Relaxed structures from a DFT study of these cases:
- HfI4 adsorbed on a full inhibitor layer of ethanol (bound by EtOH → C2H5O* + ½ H2; 6.7 per nm²) on bare W(110)
- the reaction [C2H5O]* + HfI4 → I* + [C2H5O]HfI3 at a full inhibitor layer of ethanol (bound by EtOH → C2H5O* + ½ H2; 6.7 per nm²) on bare W(110)
- HfI4 adsorbed on a full inhibitor layer of ethanol (bound by EtOH → C2H5O* + ½ H2; 6.7 per nm²), less one molecule per cell, on bare W(110)
- the reaction HfI4 → HfI3* + I* at a full inhibitor layer of ethanol (bound by EtOH → C2H5O* + ½ H2; 6.7 per nm²), less one molecule per cell, on bare W(110)
- the reaction [C2H5O]* + HfI4 → I* + [C2H5O]HfI3 at a full inhibitor layer of ethanol (bound by EtOH → C2H5O* + ½ H2; 6.7 per nm²), less one molecule per cell, on bare W(110)

They can include metastable forms and reference structures, such as a clean host or a free molecule. Learned potentials proposed many of the starting structures, and made any amorphous part.

A slab (C18H45IO9W84), relaxed in r2SCAN+rVV10 with the first 42 atoms held:
157
Lattice="12.9382 0 0 -5.9863 11.47 0 0 0 30" pbc="T T F"
W 3.862 0.273 6
W 11.586 0.819 6
W 6.373 1.365 6
W 1.159 1.912 6
W 8.883 2.458 6
W 3.669 3.004 6
W -1.545 3.55 6
W 6.179 4.096 6
W 0.965 4.643 6
W 8.69 5.189 6
W 3.476 5.735 6
W -1.738 6.281 6
W 5.986 6.827 6
W 0.772 7.374 6
W 8.497 7.92 6
W 3.283 8.466 6
W -1.931 9.012 6
W 5.793 9.558 6
W 0.579 10.104 6
W -4.635 10.651 6
W 3.09 11.197 6
W 0 0 8.235
W 7.724 0.546 8.235
W 2.51 1.092 8.235
W 10.235 1.639 8.235
W 5.021 2.185 8.235
W -0.193 2.731 8.235
W 7.531 3.277 8.235
W 2.317 3.823 8.235
W 10.042 4.37 8.235
W 4.828 4.916 8.235
W -0.386 5.462 8.235
W 7.338 6.008 8.235
W 2.124 6.554 8.235
W -3.09 7.101 8.235
W 4.635 7.647 8.235
W -0.579 8.193 8.235
W 7.145 8.739 8.235
W 1.931 9.285 8.235
W -3.283 9.832 8.235
W 4.441 10.378 8.235
W -0.772 10.924 8.235
W 3.862 0.284 10.455
W 11.589 0.819 10.487
W 6.367 1.386 10.457
W 1.165 1.909 10.464
W 8.882 2.458 10.465
W 3.663 3.031 10.501
W -1.54 3.544 10.464
W 6.196 4.13 10.484
W 0.968 4.656 10.486
W 8.689 5.182 10.463
W 3.491 5.762 10.507
W -1.725 6.293 10.476
W 5.995 6.838 10.464
W 0.761 7.367 10.473
W 8.489 7.886 10.494
W 3.277 8.463 10.478
W -1.94 9.007 10.473
W 5.784 9.538 10.513
W 0.569 10.094 10.456
W -4.636 10.646 10.462
W 3.095 11.2 10.457
W 7.637 0.54 12.595
W 2.509 1 12.616
W -0.207 2.67 12.639
W 7.549 3.322 12.625
W 10.032 4.345 12.579
W 4.907 5.067 12.601
W -3.055 7.026 12.603
W 7.132 8.737 12.638
W 1.924 9.361 12.602
W -3.153 9.822 12.631
W -0.774 10.951 12.57
W 0.115 0.04 12.67
W 10.269 1.669 12.677
W 5.043 2.203 12.676
W 2.347 3.814 12.679
W -0.375 5.38 12.69
W 2.069 6.586 12.683
W -0.526 8.116 12.73
W 4.316 10.415 12.655
W 7.377 6.031 12.919
W 4.652 7.776 12.861
O 3.192 5.217 14.013
O 3.083 2.357 14.126
O -2.345 8.334 14.109
O 1.189 8.154 14.186
O 10.474 0.265 14.293
O 0.037 3.996 14.324
O 6.936 10.124 14.278
O 4.43 7.956 14.786
O 7.458 5.967 14.859
I 6.769 1.926 14.97
H -4.192 10.605 15.109
H -1.818 3.706 15.177
H 1.587 1.578 15.276
H 2.776 11.258 15.331
C -5.166 10.204 15.429
C 9.815 0.015 15.534
C 2.547 2.07 15.45
C -0.757 3.654 15.466
C 3.176 5.345 15.452
H 9.344 5.496 15.535
C -2.52 7.994 15.495
C 1.428 8.725 15.497
H 0.921 9.697 15.508
H 3.157 6.413 15.647
H -3.572 7.731 15.627
H 2.503 8.895 15.563
H 3.83 0.371 15.664
H -0.548 2.607 15.711
H 5.303 5.239 15.709
H -1.927 7.091 15.665
H 4.499 3.675 15.767
H 8.115 4.272 15.806
H 2.24 4.901 15.797
C 8.29 5.354 15.818
H 5.834 8.971 15.824
H 7.924 9.188 15.809
H 2.35 3.02 15.946
H 6.028 7.227 15.858
C 5.292 8.033 15.908
H 9.604 2.104 15.994
H 4.283 10.585 15.961
H -0.059 0.58 16.06
C 4.406 4.719 16.054
H -1.161 9.549 16.118
C 3.469 1.205 16.269
H -0.624 5.592 16.364
C -2.114 9.115 16.423
H -2.854 9.909 16.442
C 9.934 1.185 16.484
H -0.107 7.61 16.519
C -5.777 11.086 16.495
H 4.328 1.755 16.65
C -0.482 4.55 16.647
C 0.947 7.846 16.623
H 1.501 6.913 16.681
H 10.957 1.325 16.831
H 6.257 10.646 16.919
H 0.535 4.432 17.027
H 2.918 0.806 17.124
H 4.362 4.776 17.146
C 8.015 5.897 17.208
C 4.559 8.023 17.239
H 8.16 6.98 17.256
H 3.857 8.856 17.322
H -5.066 11.247 17.308
H 9.295 1.014 17.355
H 4.01 7.098 17.418
H -2.005 8.725 17.438
H -1.176 4.312 17.457
H 6.988 5.684 17.513
H 1.081 8.381 17.568
H 8.69 5.429 17.93
H 5.295 8.128 18.041

A molecule (C2H5HfI3O), relaxed in r2SCAN+rVV10:
12
C2H5HfI3O
C -0.316 -1.348 -1.28
C -0.296 0.161 -1.216
O 0.026 0.599 0.091
H -0.562 -1.673 -2.292
H -1.062 -1.753 -0.596
H 0.658 -1.758 -1.012
H 0.45 0.579 -1.897
H -1.27 0.584 -1.475
Hf 0.452 1.019 1.842
I 2.769 2.388 1.815
I -1.558 2.502 2.841
I 0.709 -1.301 3.18

A slab (C18H45HfI4O9W84), relaxed in r2SCAN+rVV10 with the first 42 atoms held:
161
Lattice="12.9382 0 0 -5.9863 11.47 0 0 0 30" pbc="T T F"
W 3.862 0.273 6
W 11.586 0.819 6
W 6.373 1.365 6
W 1.159 1.912 6
W 8.883 2.458 6
W 3.669 3.004 6
W -1.545 3.55 6
W 6.179 4.096 6
W 0.965 4.643 6
W 8.69 5.189 6
W 3.476 5.735 6
W -1.738 6.281 6
W 5.986 6.827 6
W 0.772 7.374 6
W 8.497 7.92 6
W 3.283 8.466 6
W -1.931 9.012 6
W 5.793 9.558 6
W 0.579 10.104 6
W -4.635 10.651 6
W 3.09 11.197 6
W 0 0 8.235
W 7.724 0.546 8.235
W 2.51 1.092 8.235
W 10.235 1.639 8.235
W 5.021 2.185 8.235
W -0.193 2.731 8.235
W 7.531 3.277 8.235
W 2.317 3.823 8.235
W 10.042 4.37 8.235
W 4.828 4.916 8.235
W -0.386 5.462 8.235
W 7.338 6.008 8.235
W 2.124 6.554 8.235
W -3.09 7.101 8.235
W 4.635 7.647 8.235
W -0.579 8.193 8.235
W 7.145 8.739 8.235
W 1.931 9.285 8.235
W -3.283 9.832 8.235
W 4.441 10.378 8.235
W -0.772 10.924 8.235
W 5.995 6.827 10.449
W 3.282 8.475 10.44
W 3.859 0.273 10.495
W 11.584 0.819 10.465
W 6.378 1.386 10.477
W 1.16 1.918 10.47
W 8.884 2.475 10.458
W 3.674 3.014 10.495
W -1.541 3.552 10.469
W 6.186 4.096 10.483
W 0.967 4.656 10.466
W 8.707 5.196 10.482
W 3.491 5.757 10.478
W -1.73 6.302 10.47
W 0.772 7.385 10.478
W 8.51 7.921 10.5
W -1.93 9.017 10.497
W 5.769 9.532 10.5
W 0.565 10.105 10.466
W -4.644 10.648 10.486
W 3.089 11.201 10.469
W 7.747 0.604 12.542
W 2.445 1.056 12.595
W -0.213 2.686 12.6
W 10.107 4.37 12.571
W 4.824 4.952 12.565
W 2.187 6.544 12.564
W 7.103 8.635 12.572
W 4.34 10.346 12.618
W -0.845 10.951 12.646
W 0.065 0.073 12.669
W 10.285 1.667 12.67
W 7.501 3.285 12.708
W 2.364 3.909 12.723
W -0.307 5.49 12.663
W 7.408 6.023 12.669
W -3.037 7.081 12.708
W -0.494 8.147 12.676
W 1.93 9.358 12.652
W 5.095 2.234 12.759
W -3.182 9.833 12.751
W 4.653 7.692 12.897
O 3.186 2.376 14.042
O 7.648 9.998 14.041
O 0.425 3.982 14.138
O 10.806 0.174 14.212
O 5.324 0.749 14.328
O 7.415 4.664 14.345
O 0.783 8.834 14.341
O -3.098 8.43 14.353
O 4.615 7.581 14.811
H 7.204 0.14 14.945
H 1.691 7.091 15.014
H 9.328 4.596 15.148
C 6.35 0.741 15.32
H 5.262 5.7 15.346
H -1.313 8.906 15.278
H -1.168 3.861 15.418
C 8.3 4.891 15.437
C 1.205 8.005 15.417
C 7.326 9.784 15.428
H 3.172 11.241 15.369
C 10.202 0.069 15.514
H 6.704 1.765 15.464
C 3.094 2.171 15.471
C -0.079 3.75 15.474
C -2.338 8.629 15.547
H 6.278 9.475 15.466
H 9.877 2.181 15.648
H 8.328 5.969 15.621
H 0.151 0.424 15.733
H 3.403 1.142 15.652
H 2.041 2.27 15.74
H 0.132 2.706 15.728
C 4.784 6.589 15.789
H 7.938 8.949 15.775
H 3.066 8.981 15.824
H 5.006 3.053 15.928
H -2.01 6.532 15.856
H 0.308 7.673 15.949
H 3.653 4.178 15.972
H 3.783 6.288 16.132
H -2.772 9.489 16.073
H 4.716 10.731 16.058
C 3.956 3.159 16.21
H 0.253 5.724 16.23
C -5.372 11.036 16.228
C 10.279 1.374 16.268
C 2.146 8.729 16.35
C -2.362 7.398 16.423
H -4.309 11.242 16.362
H 11.303 1.623 16.549
H 7.881 3.067 16.507
H 1.604 4.616 16.518
C 0.517 4.699 16.478
H -0.479 10.591 16.466
C 5.852 0.145 16.618
C 7.851 4.144 16.672
H 6.636 7.278 16.661
H 1.686 9.635 16.744
H -3.369 7.192 16.79
H 6.834 4.429 16.946
H 5.034 0.736 17.034
C 5.601 7.102 16.958
H 9.685 1.306 17.182
H 2.4 8.082 17.195
H 7.107 10.925 17.213
H 3.858 3.003 17.288
H -1.712 7.544 17.29
H 5.186 8.039 17.336
H 6.661 0.136 17.353
H 8.515 4.377 17.509
H 0.116 4.471 17.469
H 5.597 6.375 17.774
I 1.128 1.879 19.274
I -4.153 9.015 19.445
I 4.685 10.51 19.421
Hf 7.189 11.007 20.246
I -5.721 11.133 22.906

A slab (C18H45HfI4O9W84), relaxed in r2SCAN+rVV10 with the first 42 atoms held:
161
Lattice="12.9382 0 0 -5.9863 11.47 0 0 0 30" pbc="T T F"
W 3.862 0.273 6
W 11.586 0.819 6
W 6.373 1.365 6
W 1.159 1.912 6
W 8.883 2.458 6
W 3.669 3.004 6
W -1.545 3.55 6
W 6.179 4.096 6
W 0.965 4.643 6
W 8.69 5.189 6
W 3.476 5.735 6
W -1.738 6.281 6
W 5.986 6.827 6
W 0.772 7.374 6
W 8.497 7.92 6
W 3.283 8.466 6
W -1.931 9.012 6
W 5.793 9.558 6
W 0.579 10.104 6
W -4.635 10.651 6
W 3.09 11.197 6
W 0 0 8.235
W 7.724 0.546 8.235
W 2.51 1.092 8.235
W 10.235 1.639 8.235
W 5.021 2.185 8.235
W -0.193 2.731 8.235
W 7.531 3.277 8.235
W 2.317 3.823 8.235
W 10.042 4.37 8.235
W 4.828 4.916 8.235
W -0.386 5.462 8.235
W 7.338 6.008 8.235
W 2.124 6.554 8.235
W -3.09 7.101 8.235
W 4.635 7.647 8.235
W -0.579 8.193 8.235
W 7.145 8.739 8.235
W 1.931 9.285 8.235
W -3.283 9.832 8.235
W 4.441 10.378 8.235
W -0.772 10.924 8.235
W 3.867 0.276 10.495
W 11.579 0.811 10.489
W 6.359 1.373 10.468
W 1.164 1.914 10.457
W 8.893 2.475 10.46
W 3.673 3.018 10.496
W -1.536 3.55 10.479
W 6.179 4.094 10.476
W 0.961 4.647 10.463
W 8.712 5.2 10.487
W 3.489 5.764 10.464
W -1.728 6.286 10.475
W 5.997 6.836 10.463
W 0.767 7.372 10.483
W 8.509 7.911 10.47
W 3.288 8.483 10.471
W -1.931 9.007 10.487
W 5.769 9.524 10.52
W 0.569 10.088 10.462
W -4.647 10.643 10.459
W 3.094 11.19 10.473
W 7.718 0.571 12.514
W 0.069 0.06 12.605
W 2.422 1.028 12.601
W -0.248 2.709 12.641
W 7.471 3.219 12.637
W 2.395 3.856 12.619
W 10.01 4.42 12.629
W 4.878 4.955 12.587
W 7.365 6.047 12.648
W 2.147 6.492 12.553
W 7.115 8.658 12.597
W 10.267 1.652 12.694
W -0.369 5.456 12.703
W -3.078 7.16 12.693
W -0.537 8.148 12.674
W 1.919 9.361 12.665
W -3.219 9.864 12.654
W -0.824 10.953 12.682
W 5.092 2.193 12.808
W 4.329 10.395 12.759
W 4.58 7.626 12.885
O 3.058 2.408 14.047
O 6.302 10.083 13.979
O 8.329 4.47 14.104
O -0.034 4.025 14.304
O -3.442 8.561 14.318
O 0.709 8.841 14.316
O 10.327 0.342 14.368
O 5.134 0.73 14.392
O 4.468 7.663 14.812
H -1.816 3.555 15.209
H 8.532 0.74 15.272
H 2.19 7.797 15.305
H -1.678 8.29 15.349
H 0.676 11.217 15.337
H 6.74 1.522 15.403
C 2.684 2.324 15.441
H 5.002 5.774 15.419
H 0.567 7.088 15.394
C 1.126 8.027 15.43
C 6.481 9.925 15.414
C 9.472 0.235 15.506
C 6.07 0.657 15.474
H 1.596 2.212 15.46
H 8.88 3.078 15.487
C -0.783 3.792 15.498
C 8.526 4.113 15.489
C -2.695 8.66 15.535
H -4.579 10.963 15.49
H 6.915 8.933 15.565
H 3.261 10.643 15.672
H -0.006 0.516 15.794
H 3.134 1.412 15.834
H 6.438 3.761 15.819
H 2.66 4.447 15.752
C 4.991 6.806 15.799
H -2.614 9.718 15.811
H 9.329 4.751 15.873
H -1.159 5.859 15.935
H 5.487 9.932 15.863
H -0.371 2.898 15.981
H 6.039 7.08 15.987
C -5.561 10.998 15.967
H 4.204 3.68 16.145
C 3.12 3.556 16.189
C 7.275 4.261 16.313
H -3.543 6.834 16.273
C -0.735 4.979 16.429
H 7.018 5.309 16.459
H 10.378 1.89 16.558
C -3.37 7.855 16.622
C 10.1 0.85 16.738
H 0.29 5.203 16.734
C 0.892 8.747 16.74
C 5.387 0.629 16.821
H 1.51 9.645 16.814
H 3.173 6.503 16.928
H 8.607 8.291 16.903
H -0.154 9.041 16.851
H -1.346 11.304 16.86
H -5.437 10.849 17.044
H 10.994 0.312 17.054
H 4.903 1.577 17.06
C 4.181 6.896 17.076
H 2.818 3.477 17.237
H 7.432 3.802 17.294
H -1.322 4.772 17.328
H 4.099 7.935 17.403
H -2.742 7.816 17.516
H 6.13 0.427 17.598
H 9.385 0.824 17.566
H 1.154 8.089 17.573
H 4.659 6.319 17.871
I 0.203 2.253 19.108
I 5.884 9.549 19.565
I -2.823 10.568 19.615
Hf -5.264 11.393 20.323
I 0.613 0.245 22.966

A slab (C18H45O9W84), relaxed in r2SCAN+rVV10 with the first 42 atoms held:
156
Lattice="12.9382 0 0 -5.9863 11.47 0 0 0 25" pbc="T T F"
W 3.862 0.273 6
W 11.586 0.819 6
W 6.373 1.365 6
W 1.159 1.912 6
W 8.883 2.458 6
W 3.669 3.004 6
W -1.545 3.55 6
W 6.179 4.096 6
W 0.965 4.643 6
W 8.69 5.189 6
W 3.476 5.735 6
W -1.738 6.281 6
W 5.986 6.827 6
W 0.772 7.374 6
W 8.497 7.92 6
W 3.283 8.466 6
W -1.931 9.012 6
W 5.793 9.558 6
W 0.579 10.104 6
W -4.635 10.651 6
W 3.09 11.197 6
W 0 0 8.235
W 7.724 0.546 8.235
W 2.51 1.092 8.235
W 10.235 1.639 8.235
W 5.021 2.185 8.235
W -0.193 2.731 8.235
W 7.531 3.277 8.235
W 2.317 3.823 8.235
W 10.042 4.37 8.235
W 4.828 4.916 8.235
W -0.386 5.462 8.235
W 7.338 6.008 8.235
W 2.124 6.554 8.235
W -3.09 7.101 8.235
W 4.635 7.647 8.235
W -0.579 8.193 8.235
W 7.145 8.739 8.235
W 1.931 9.285 8.235
W -3.283 9.832 8.235
W 4.441 10.378 8.235
W -0.772 10.924 8.235
W 3.867 0.276 10.494
W 11.579 0.81 10.489
W 6.359 1.372 10.468
W 1.164 1.913 10.457
W 8.893 2.475 10.461
W 3.673 3.017 10.496
W -1.537 3.55 10.48
W 6.179 4.093 10.476
W 0.961 4.646 10.463
W 8.712 5.201 10.487
W 3.489 5.764 10.463
W -1.728 6.286 10.476
W 5.996 6.836 10.463
W 0.766 7.371 10.482
W 8.509 7.911 10.471
W 3.287 8.482 10.47
W -1.931 9.006 10.486
W 5.77 9.524 10.52
W 0.57 10.087 10.462
W -4.648 10.643 10.458
W 3.093 11.189 10.472
W 7.715 0.568 12.514
W 0.07 0.059 12.606
W 2.423 1.029 12.601
W -0.25 2.708 12.643
W 7.469 3.217 12.639
W 2.395 3.856 12.613
W 10.01 4.42 12.629
W 4.879 4.954 12.585
W 7.368 6.048 12.648
W 2.148 6.492 12.552
W 7.116 8.659 12.598
W 10.267 1.65 12.694
W -0.369 5.453 12.706
W -3.075 7.161 12.697
W -0.533 8.147 12.675
W 1.921 9.356 12.667
W -3.22 9.865 12.652
W -0.823 10.952 12.682
W 5.092 2.19 12.812
W 4.333 10.392 12.756
W 4.582 7.626 12.878
O 3.059 2.413 14.048
O 6.304 10.085 13.985
O 8.325 4.469 14.107
O -0.035 4.02 14.313
O -3.433 8.562 14.324
O 0.728 8.818 14.327
O 10.322 0.335 14.373
O 5.118 0.715 14.404
O 4.499 7.67 14.812
H 8.506 0.736 15.228
H -1.808 3.529 15.227
H 2.194 7.717 15.283
H -1.652 8.358 15.345
H 6.738 1.47 15.417
H 1.589 2.208 15.445
C 2.674 2.336 15.436
H 4.967 5.764 15.419
H 0.55 7.062 15.39
C 1.139 7.982 15.423
C 6.448 9.936 15.423
H 0.622 11.168 15.373
C 9.436 0.222 15.483
C 6.042 0.627 15.492
H 8.915 3.088 15.48
C -0.776 3.781 15.509
C 8.529 4.112 15.488
C -2.677 8.706 15.527
H 6.905 8.958 15.59
H 3.212 10.63 15.633
H -4.641 11.016 15.575
H 2.624 4.464 15.733
H -0.102 0.54 15.788
H 3.135 1.435 15.838
H 6.449 3.703 15.801
C 5.076 6.805 15.759
H 6.158 6.998 15.809
H -2.619 9.773 15.775
H 5.44 9.915 15.84
H 9.311 4.772 15.879
H -1.179 5.842 15.947
H -0.35 2.894 15.995
C -5.644 11.036 16.006
C 3.086 3.58 16.183
H 4.169 3.714 16.157
C 7.272 4.208 16.313
C -0.738 4.97 16.439
H -3.421 6.869 16.351
H 6.99 5.244 16.49
H 10.355 1.848 16.566
C -3.323 7.916 16.644
C 10.03 0.821 16.742
H 0.286 5.21 16.731
C 0.945 8.7 16.742
C 5.357 0.645 16.842
H 1.583 9.583 16.81
H -4.318 8.302 16.876
H -0.093 9.016 16.87
H -1.397 11.34 16.906
H 10.888 0.252 17.1
H 4.902 1.612 17.057
H 3.372 6.714 17.079
C 4.428 6.989 17.117
H -5.572 10.91 17.091
H 2.765 3.504 17.226
H 7.439 3.723 17.279
H -1.313 4.754 17.344
H 4.498 8.031 17.442
H 9.274 0.83 17.532
H 6.101 0.444 17.618
H -2.713 7.967 17.55
H 1.204 8.032 17.568
H 4.919 6.358 17.862

A slab (C18H45HfI4O9W84), relaxed in r2SCAN+rVV10 with the first 42 atoms held:
161
Lattice="12.9382 0 0 -5.9863 11.47 0 0 0 30" pbc="T T F"
W 3.862 0.273 6
W 11.586 0.819 6
W 6.373 1.365 6
W 1.159 1.912 6
W 8.883 2.458 6
W 3.669 3.004 6
W -1.545 3.55 6
W 6.179 4.096 6
W 0.965 4.643 6
W 8.69 5.189 6
W 3.476 5.735 6
W -1.738 6.281 6
W 5.986 6.827 6
W 0.772 7.374 6
W 8.497 7.92 6
W 3.283 8.466 6
W -1.931 9.012 6
W 5.793 9.558 6
W 0.579 10.104 6
W -4.635 10.651 6
W 3.09 11.197 6
W 0 0 8.235
W 7.724 0.546 8.235
W 2.51 1.092 8.235
W 10.235 1.639 8.235
W 5.021 2.185 8.235
W -0.193 2.731 8.235
W 7.531 3.277 8.235
W 2.317 3.823 8.235
W 10.042 4.37 8.235
W 4.828 4.916 8.235
W -0.386 5.462 8.235
W 7.338 6.008 8.235
W 2.124 6.554 8.235
W -3.09 7.101 8.235
W 4.635 7.647 8.235
W -0.579 8.193 8.235
W 7.145 8.739 8.235
W 1.931 9.285 8.235
W -3.283 9.832 8.235
W 4.441 10.378 8.235
W -0.772 10.924 8.235
W 1.169 1.922 10.439
W 0.765 7.367 10.444
W -4.649 10.639 10.439
W 3.861 0.255 10.49
W 11.562 0.799 10.488
W 6.364 1.377 10.481
W 8.883 2.478 10.46
W 3.686 3.01 10.483
W -1.549 3.55 10.479
W 6.181 4.102 10.489
W 0.954 4.648 10.487
W 8.688 5.189 10.471
W 3.483 5.727 10.457
W -1.721 6.29 10.514
W 5.986 6.829 10.472
W 8.513 7.93 10.476
W 3.3 8.476 10.483
W -1.932 9.011 10.457
W 5.781 9.541 10.514
W 0.559 10.072 10.462
W 3.094 11.194 10.464
W 7.715 0.536 12.528
W 2.43 1.058 12.543
W 2.169 6.557 12.543
W 0.044 0.078 12.581
W -0.261 2.678 12.592
W -3.067 7.119 12.582
W 7.133 8.741 12.602
W 1.898 9.283 12.554
W -0.821 10.903 12.624
W 10.199 1.547 12.67
W 7.524 3.251 12.655
W 2.37 3.801 12.67
W 10.067 4.366 12.719
W 4.883 4.983 12.673
W -0.319 5.448 12.718
W 7.346 6.094 12.703
W 5.064 2.231 12.837
W 4.556 7.628 12.753
W -0.565 8.188 12.853
W -3.265 9.86 12.852
W 4.407 10.377 12.905
O 3.136 2.303 14.048
O 6.368 10.139 14.024
O -1.093 4.007 14.124
O 5.271 0.653 14.331
O 10.351 0.435 14.469
O 4.14 8.897 14.469
H 7.281 0.272 14.59
O -0.427 8.02 14.774
H 2.079 9.131 14.832
O -3.4 9.955 14.777
I 1.64 5.315 14.946
O 7.393 6.333 14.876
I 8.827 3.596 15.085
C 6.407 0.647 15.178
Hf 6.204 4.757 15.224
H 9.4 6.335 15.233
H 2.796 7.561 15.196
H 8.616 7.914 15.298
C 2.977 8.624 15.272
H 2.632 0.858 15.389
C 2.694 1.94 15.382
H 11.348 2.484 15.368
H 0.087 2.971 15.442
C -0.933 3.352 15.418
H 8.72 1.14 15.489
H 6.622 1.669 15.487
H 1.683 2.33 15.481
H -1.174 6.293 15.539
C 6.509 10.046 15.475
H 1.083 0.023 15.634
C 9.471 0.368 15.598
C 8.509 6.868 15.599
H 2.972 10.889 15.551
H 12.383 0.687 15.718
H 7.187 9.215 15.676
H -1.626 9.544 15.689
H -2.103 11.194 15.739
C -1.102 7.348 15.81
H 5.526 9.784 15.849
C -2.488 10.185 15.838
H -2.128 7.723 15.875
C -5.9 11.335 16.021
H 0.286 10.172 16.104
H 4.594 2.028 16.367
C 0.331 11.222 16.388
C 3.594 2.437 16.463
H 3.655 3.526 16.48
C -1.188 4.148 16.681
H -2.121 4.71 16.665
C 3.06 8.98 16.757
H -0.373 4.829 16.915
H 5.462 0.012 17.011
C 10.107 0.573 16.956
H 10.625 1.529 17.022
H 2.561 9.903 17.025
H 1.213 11.404 17.001
I 4.652 6.128 17.077
C 8.383 6.722 17.098
H 0.596 7.104 17.129
C -0.412 7.521 17.147
H 4.093 9.032 17.09
H -5.861 11.294 17.112
C -3.097 10.004 17.215
H 4.802 11.25 17.248
H 2.59 8.18 17.326
H -3.702 9.102 17.277
H 3.205 2.123 17.436
H 8.179 5.69 17.392
H -0.338 8.574 17.422
H -1.259 3.426 17.5
H 7.583 7.345 17.5
H -3.722 10.85 17.5
H -3.614 7.016 17.567
H 9.298 0.613 17.691
I 6.803 3.163 17.837
H -0.98 7.01 17.928
H -2.299 9.921 17.956

A slab (C18H45HfI4O9W84), relaxed in r2SCAN+rVV10 with the first 42 atoms held:
161
Lattice="12.9382 0 0 -5.9863 11.47 0 0 0 30" pbc="T T F"
W 3.862 0.273 6
W 11.586 0.819 6
W 6.373 1.365 6
W 1.159 1.912 6
W 8.883 2.458 6
W 3.669 3.004 6
W -1.545 3.55 6
W 6.179 4.096 6
W 0.965 4.643 6
W 8.69 5.189 6
W 3.476 5.735 6
W -1.738 6.281 6
W 5.986 6.827 6
W 0.772 7.374 6
W 8.497 7.92 6
W 3.283 8.466 6
W -1.931 9.012 6
W 5.793 9.558 6
W 0.579 10.104 6
W -4.635 10.651 6
W 3.09 11.197 6
W 0 0 8.235
W 7.724 0.546 8.235
W 2.51 1.092 8.235
W 10.235 1.639 8.235
W 5.021 2.185 8.235
W -0.193 2.731 8.235
W 7.531 3.277 8.235
W 2.317 3.823 8.235
W 10.042 4.37 8.235
W 4.828 4.916 8.235
W -0.386 5.462 8.235
W 7.338 6.008 8.235
W 2.124 6.554 8.235
W -3.09 7.101 8.235
W 4.635 7.647 8.235
W -0.579 8.193 8.235
W 7.145 8.739 8.235
W 1.931 9.285 8.235
W -3.283 9.832 8.235
W 4.441 10.378 8.235
W -0.772 10.924 8.235
W 1.176 1.922 10.447
W 3.485 5.724 10.447
W 0.764 7.367 10.432
W -1.929 9.015 10.449
W -4.644 10.652 10.441
W 3.864 0.266 10.493
W 11.561 0.802 10.49
W 6.363 1.375 10.485
W 8.882 2.478 10.464
W 3.679 3.009 10.502
W -1.552 3.549 10.479
W 6.179 4.098 10.493
W 0.956 4.645 10.489
W 8.682 5.187 10.477
W -1.729 6.29 10.507
W 5.988 6.824 10.474
W 8.505 7.92 10.479
W 3.304 8.484 10.473
W 5.782 9.541 10.517
W 0.56 10.076 10.456
W 3.098 11.197 10.465
W 7.715 0.526 12.532
W 2.182 6.598 12.514
W 1.895 9.294 12.541
W 0.059 0.081 12.583
W 2.441 1.042 12.599
W -0.253 2.673 12.592
W -3.094 7.082 12.578
W 7.132 8.719 12.6
W -0.831 10.901 12.633
W 10.196 1.547 12.68
W 7.515 3.243 12.66
W 2.373 3.789 12.694
W 10.066 4.384 12.726
W 4.864 4.982 12.66
W -0.327 5.446 12.7
W 7.33 6.087 12.749
W 4.566 7.634 12.751
W -0.568 8.198 12.83
W -3.266 9.858 12.769
W 5.055 2.237 12.874
W 4.4 10.372 12.908
O 6.405 10.154 14.01
O 3.145 2.297 14.133
O -1.089 4.012 14.112
O 5.313 0.607 14.341
O 10.357 0.416 14.478
O 4.302 8.833 14.463
H 7.351 0.344 14.584
O -0.553 8.056 14.739
O -3.51 9.487 14.692
I 1.489 5.507 14.861
O 7.242 6.224 14.964
I 8.862 3.553 15.068
C 6.437 0.548 15.196
Hf 6.154 4.567 15.191
H 2.341 8.948 15.16
H 11.469 2.466 15.365
H 0.193 3.036 15.385
C -0.85 3.362 15.399
H 3.166 7.409 15.364
H 8.467 7.788 15.427
C 3.305 8.48 15.438
H 1.208 0.022 15.488
H 8.715 1.053 15.538
H -1.296 6.326 15.508
C 6.544 10.136 15.459
H -2.856 11.219 15.535
C 9.524 0.341 15.645
H -0.383 0.787 15.58
C 2.789 2.324 15.555
H -1.711 9.909 15.56
H 6.591 1.521 15.665
H 1.894 1.714 15.654
H 7.161 9.274 15.705
C -2.765 10.146 15.701
H 3.094 10.823 15.666
H 2.532 3.354 15.778
C -1.251 7.389 15.764
H -2.282 7.747 15.769
H 0.359 9.943 15.777
H 9.079 6.2 15.888
C 8.183 6.832 15.869
H 5.549 9.981 15.856
C -5.771 11.416 15.918
C 0.413 10.929 16.239
H 4.787 2.465 16.341
H 4.101 0.863 16.504
C 3.863 1.916 16.512
C -1.115 4.138 16.673
H -2.098 4.607 16.702
H 1.316 10.997 16.848
H -0.361 4.894 16.874
C 3.67 8.777 16.878
H -0.426 11.061 16.921
C 10.197 0.671 16.96
H 10.562 1.696 16.978
H -5.695 11.451 17.008
I 4.24 5.39 17.082
H 0.437 7.241 17.108
C -0.598 7.592 17.116
H 4.627 8.32 17.126
C -3.201 9.797 17.112
H 3.697 9.826 17.146
H 11.009 0.001 17.228
H -4.274 9.904 17.25
C 7.62 6.996 17.261
H 6.738 7.638 17.258
H -0.597 8.643 17.405
H -2.929 8.781 17.39
H 3.542 2.208 17.516
H -1.078 3.413 17.492
H 2.92 8.292 17.508
H 9.431 0.613 17.739
H 7.349 6.039 17.707
H -2.708 10.472 17.818
I 7.066 3.106 17.916
H -1.143 7.033 17.88
H 8.377 7.455 17.899
